Relaxed structures from a DFT study of Mo(C6H6)2 adsorbed on bare θ-TaN(0001), ending in Ta

They can include metastable forms and reference structures, such as a clean host or a free molecule. Learned potentials proposed many of the starting structures, and made any amorphous part.

A slab (C12H12MoN36Ta48), relaxed in r2SCAN+rVV10 with the first 36 atoms held:
109
Lattice="10.1499 0 0 -5.0749 8.79 0 0 0 30" pbc="T T F"
Ta 0 0 5
Ta 5.075 0 5
Ta 2.537 1.465 5
Ta 7.612 1.465 5
Ta 0 2.93 5
Ta 5.075 2.93 5
Ta -2.537 4.395 5
Ta 2.537 4.395 5
Ta 0 5.86 5
Ta 5.075 5.86 5
Ta -2.537 7.325 5
Ta 2.537 7.325 5
N 3.383 0 6.44
N 8.458 0 6.44
N 0.846 1.465 6.44
N 5.921 1.465 6.44
N -1.692 2.93 6.44
N 3.383 2.93 6.44
N 0.846 4.395 6.44
N 5.921 4.395 6.44
N -1.692 5.86 6.44
N 3.383 5.86 6.44
N -4.229 7.325 6.44
N 0.846 7.325 6.44
Ta 0 0 7.88
Ta 5.075 0 7.88
Ta 2.537 1.465 7.88
Ta 7.612 1.465 7.88
Ta 0 2.93 7.88
Ta 5.075 2.93 7.88
Ta -2.537 4.395 7.88
Ta 2.537 4.395 7.88
Ta 0 5.86 7.88
Ta 5.075 5.86 7.88
Ta -2.537 7.325 7.88
Ta 2.537 7.325 7.88
N 3.377 -0.001 9.334
N 0.848 1.459 9.331
N 5.917 1.459 9.321
N 3.38 2.924 9.325
N 8.456 2.929 9.317
N 0.846 4.395 9.317
N 5.919 4.396 9.323
N -1.695 5.864 9.329
N 3.388 5.859 9.321
N -4.228 7.328 9.334
N 0.843 7.326 9.323
N 3.388 8.789 9.325
Ta 0.002 0.002 10.788
Ta 2.533 1.463 10.787
Ta 7.614 1.459 10.756
Ta 0 2.928 10.752
Ta 5.073 2.923 10.758
Ta 2.539 4.39 10.756
Ta 7.61 4.396 10.757
Ta -0.002 5.861 10.758
Ta 5.081 5.866 10.772
Ta -2.541 7.328 10.794
Ta 2.542 7.322 10.758
Ta -0.01 8.786 10.773
N 3.372 0.018 12.233
N 5.915 1.443 12.182
N 0.842 1.47 12.222
N 3.39 2.936 12.186
N 8.454 2.924 12.155
N 0.85 4.395 12.155
N 5.909 4.386 12.169
N -1.689 5.852 12.21
N 3.403 5.853 12.181
N 0.855 7.328 12.169
N 5.908 7.341 12.232
N 3.373 8.786 12.186
Ta 7.561 1.445 13.607
Ta 5.074 2.924 13.621
Ta -0.041 3.002 13.6
Ta 7.561 4.326 13.631
Ta 2.577 4.43 13.605
Ta 0.08 5.868 13.636
Ta 2.538 7.32 13.619
Ta 5.102 0.003 13.664
Ta 5.055 5.835 13.66
Ta -2.504 7.266 13.704
Ta 10.129 0.016 13.764
Ta 2.535 1.488 13.764
C 0.635 1.819 15.358
H 9.089 0.299 15.487
H 2.795 2.537 15.481
C -2.421 5.626 15.508
C -1.138 6.368 15.518
H 0.057 2.815 15.599
H -2.177 4.473 15.556
H -0.264 5.575 15.555
C -0.025 0.607 15.931
C 2.016 1.787 15.928
Mo -3.129 8.355 16.254
H 5.776 5.492 16.508
C -3.419 6.013 16.513
C -0.976 7.403 16.546
H -0.042 7.957 16.567
C 0.101 0.308 17.318
C 2.221 1.536 17.317
C -2.983 6.628 17.709
C -1.753 7.326 17.726
H 3.136 1.847 17.81
H 4.458 8.453 17.813
C 1.206 0.845 18.023
H -3.629 6.646 18.579
H -1.456 7.88 18.609
H 1.343 0.608 19.072

A slab (C12H12MoN36Ta48), relaxed in rev-vdW-DF2 with the first 36 atoms held:
109
Lattice="10.1844 0 0 -5.0922 8.8199 0 0 0 30.102" pbc="T T F"
Ta 0 0 5.017
Ta 5.092 0 5.017
Ta 2.546 1.47 5.017
Ta 7.638 1.47 5.017
Ta 0 2.94 5.017
Ta 5.092 2.94 5.017
Ta -2.546 4.41 5.017
Ta 2.546 4.41 5.017
Ta 0 5.88 5.017
Ta 5.092 5.88 5.017
Ta -2.546 7.35 5.017
Ta 2.546 7.35 5.017
N 3.394 0 6.462
N 8.487 0 6.462
N 0.849 1.47 6.462
N 5.941 1.47 6.462
N -1.698 2.94 6.462
N 3.395 2.94 6.462
N 0.849 4.41 6.462
N 5.941 4.41 6.462
N -1.698 5.88 6.462
N 3.394 5.88 6.462
N -4.243 7.35 6.462
N 0.849 7.35 6.462
Ta 0 0 7.907
Ta 5.092 0 7.907
Ta 2.546 1.47 7.907
Ta 7.638 1.47 7.907
Ta 0 2.94 7.907
Ta 5.092 2.94 7.907
Ta -2.546 4.41 7.907
Ta 2.546 4.41 7.907
Ta 0 5.88 7.907
Ta 5.092 5.88 7.907
Ta -2.546 7.35 7.907
Ta 2.546 7.35 7.907
N 8.485 2.939 9.349
N 0.849 4.41 9.348
N 3.389 0 9.365
N 8.492 -0.001 9.357
N 0.851 1.464 9.362
N 5.938 1.465 9.353
N 3.392 2.935 9.356
N 5.94 4.412 9.354
N -1.7 5.884 9.36
N 3.4 5.88 9.352
N -4.241 7.354 9.364
N 0.846 7.351 9.355
Ta 0.001 0.003 10.823
Ta 2.542 1.47 10.822
Ta 7.64 1.464 10.794
Ta 0.001 2.938 10.788
Ta 5.09 2.935 10.796
Ta 2.549 4.405 10.793
Ta 7.636 4.411 10.793
Ta -0.001 5.881 10.794
Ta 5.099 5.887 10.808
Ta 2.55 7.348 10.796
Ta -2.549 7.353 10.828
Ta -0.01 8.817 10.809
N 5.934 1.448 12.222
N 3.401 2.945 12.227
N 8.483 2.934 12.198
N 0.853 4.41 12.197
N 5.931 4.403 12.209
N -1.694 5.873 12.245
N 3.416 5.874 12.221
N 0.856 7.354 12.21
N 3.387 8.817 12.227
N 3.383 0.021 12.27
N 0.846 1.473 12.263
N 5.928 7.369 12.27
Ta -0.04 3.011 13.643
Ta 5.115 0.005 13.706
Ta 7.586 1.449 13.653
Ta 5.092 2.935 13.666
Ta 7.586 4.348 13.675
Ta 2.588 4.445 13.651
Ta 0.076 5.892 13.678
Ta 5.073 5.861 13.702
Ta -2.512 7.293 13.743
Ta 2.548 7.346 13.665
Ta 10.174 0.009 13.806
Ta 2.546 1.482 13.804
C 0.628 1.837 15.412
H 9.118 0.306 15.547
H 2.789 2.567 15.527
H 0.04 2.844 15.646
H -2.198 4.505 15.616
H -0.271 5.607 15.611
C -2.439 5.666 15.552
C -1.148 6.408 15.559
C -0.031 0.623 15.987
C 2.012 1.814 15.978
Mo -3.143 8.407 16.319
H 5.781 5.553 16.557
C -3.435 6.067 16.562
C -0.988 7.45 16.587
H -0.051 8.017 16.601
C 0.104 0.321 17.381
C 2.226 1.561 17.371
C -2.991 6.672 17.767
C -1.755 7.371 17.78
H 3.147 1.882 17.865
H 4.473 8.492 17.883
C 1.211 0.867 18.085
H -3.635 6.682 18.649
H -1.444 7.919 18.672
H 1.353 0.63 19.142

A slab (C12H12MoN36Ta48), relaxed in vdW-DF2 with the first 36 atoms held:
109
Lattice="10.427 0 0 -5.2135 9.03 0 0 0 30.819" pbc="T T F"
Ta 0 0 5.137
Ta 5.214 0 5.137
Ta 2.606 1.505 5.137
Ta 7.82 1.505 5.137
Ta 0 3.01 5.137
Ta 5.214 3.01 5.137
Ta -2.606 4.515 5.137
Ta 2.606 4.515 5.137
Ta 0 6.02 5.137
Ta 5.213 6.02 5.137
Ta -2.606 7.525 5.137
Ta 2.606 7.525 5.137
N 3.475 0 6.616
N 8.689 0 6.616
N 0.869 1.505 6.616
N 6.083 1.505 6.616
N -1.738 3.01 6.616
N 3.475 3.01 6.616
N 0.869 4.515 6.616
N 6.083 4.515 6.616
N -1.738 6.02 6.616
N 3.475 6.02 6.616
N -4.345 7.525 6.616
N 0.869 7.525 6.616
Ta 0 0 8.095
Ta 5.214 0 8.095
Ta 2.606 1.505 8.095
Ta 7.82 1.505 8.095
Ta 0 3.01 8.095
Ta 5.214 3.01 8.095
Ta -2.606 4.515 8.095
Ta 2.606 4.515 8.095
Ta 0 6.02 8.095
Ta 5.213 6.02 8.095
Ta -2.606 7.525 8.095
Ta 2.606 7.525 8.095
N 8.695 -0.001 9.578
N 0.87 1.5 9.588
N 6.079 1.499 9.572
N -1.737 3.01 9.571
N 3.472 3.005 9.578
N 0.868 4.514 9.572
N 6.082 4.518 9.574
N -1.741 6.024 9.584
N 3.479 6.02 9.573
N -4.341 7.53 9.589
N 0.866 7.525 9.576
N -1.744 9.028 9.589
Ta 7.822 1.501 11.044
Ta 5.212 3.005 11.047
Ta 2.611 7.524 11.05
Ta 0.002 0.005 11.092
Ta 2.603 1.504 11.086
Ta 0.001 3.009 11.055
Ta -2.607 4.519 11.052
Ta 2.607 4.51 11.051
Ta -0.003 6.02 11.056
Ta 5.221 6.028 11.061
Ta -2.61 7.526 11.096
Ta -0.01 9.023 11.064
N 8.679 0.001 12.508
N 6.076 1.482 12.495
N 3.485 3.016 12.499
N 8.684 3.01 12.485
N 0.872 4.517 12.487
N 6.075 4.506 12.484
N -1.741 6.015 12.542
N 3.494 6.017 12.498
N 0.878 7.52 12.492
N 3.464 0.012 12.551
N 0.852 1.512 12.556
N -4.354 7.546 12.564
Ta 5.247 0.025 14.03
Ta 7.764 1.485 13.958
Ta 5.217 3.018 13.983
Ta -0.069 3.053 14.005
Ta 7.75 4.435 14.006
Ta 2.637 4.553 13.979
Ta 0.099 6.028 14.013
Ta 5.167 6.006 14.008
Ta 2.613 7.544 13.988
Ta 2.679 1.513 14.13
Ta -2.569 7.463 14.11
Ta -0.009 0.035 14.152
H 2.461 2.784 15.706
C 0.374 1.921 15.939
C -2.478 5.797 15.943
H -2.333 4.663 16.037
H -0.307 5.749 16.024
C -1.169 6.507 15.962
H -0.192 2.918 16.114
C 1.849 1.967 16.278
H 9.249 0.401 16.528
C -0.184 0.788 16.74
Mo -3.167 8.823 16.668
H 5.941 5.847 16.854
C -3.494 6.29 16.901
C -1.036 7.592 16.957
H -0.1 8.14 16.971
C 2.337 1.875 17.643
H 3.274 2.329 17.943
C 0.309 0.576 18.068
C -3.11 6.941 18.091
C -1.848 7.612 18.126
C 1.503 1.181 18.549
H 4.972 8.936 18.72
H -3.781 6.983 18.939
H -1.528 8.142 19.014
H 1.814 1.012 19.574
